Relaxed crystal structures

CeHf2N4 (Pnma), relaxed in r2SCAN:
{"group": "Pnma", "cell": {"a": 9.687, "b": 3.247, "c": 11.378}, "sites": [["Ce", "4c", 0.7555, 0.25, 0.6496], ["Hf", "4c", 0.4223, 0.25, 0.1118], ["Hf", "4c", 0.4241, 0.25, 0.6098], ["N", "4c", 0.2098, 0.25, 0.1764], ["N", "4c", 0.1291, 0.25, 0.4695], ["N", "4c", 0.521, 0.25, 0.7845], ["N", "4c", 0.4202, 0.25, 0.421]]}

Dy5Hf3N8 (R-3m), relaxed in r2SCAN:
{"group": "R-3m", "cell": {"a": 6.67, "c": 16.48}, "sites": [["Dy", "3a", 0, 0, 0], ["Dy", "3b", 0, 0, 0.5], ["Dy", "9d", 0.5, 0, 0.5], ["Hf", "9e", 0.5, 0, 0], ["N", "6c", 0, 0, 0.2578], ["N", "18h", 0.1607, 0.8393, 0.5894]]}
